Relaxed structures from a DFT study of the gas-phase addition MoO2Br2 + Si2H6 → Mo(SiH3O)2Br2

They can include metastable forms and fragments. Learned potentials proposed many of the starting structures.

A free molecule (2 Br, 6 H, 1 Mo, 2 O and 2 Si atoms, triplet), relaxed in ωB97X-D3(BJ):
13
pbc="F F F"
Mo 0.368 -0.687 0.947
Br 1.489 -1.495 2.904
Br 1.368 1.477 0.638
O -1.416 -0.23 1.132
Si -2.24 1.22 1.086
H -2.05 1.853 -0.241
H -1.746 2.109 2.162
H -3.672 0.901 1.299
O 0.785 -1.507 -0.659
Si 1.607 -1.005 -2.021
H 1.595 -2.146 -2.968
H 3 -0.651 -1.662
H 0.911 0.16 -2.617

A free molecule (2 Br, 6 H, 1 Mo, 2 O and 2 Si atoms, singlet), relaxed in ωB97X-D3(BJ):
13
pbc="F F F"
Mo 0.28 0.239 0.952
Br -0.716 -1.86 0.347
Br 0.561 -0.103 3.31
O 1.838 0.199 -0.035
Si 2.587 -0.962 -0.974
H 1.746 -1.244 -2.16
H 3.892 -0.396 -1.39
H 2.79 -2.192 -0.173
O -1.056 1.424 0.491
Si -2.645 1.249 0.01
H -3.377 0.432 1.007
H -3.221 2.612 -0.062
H -2.681 0.602 -1.322
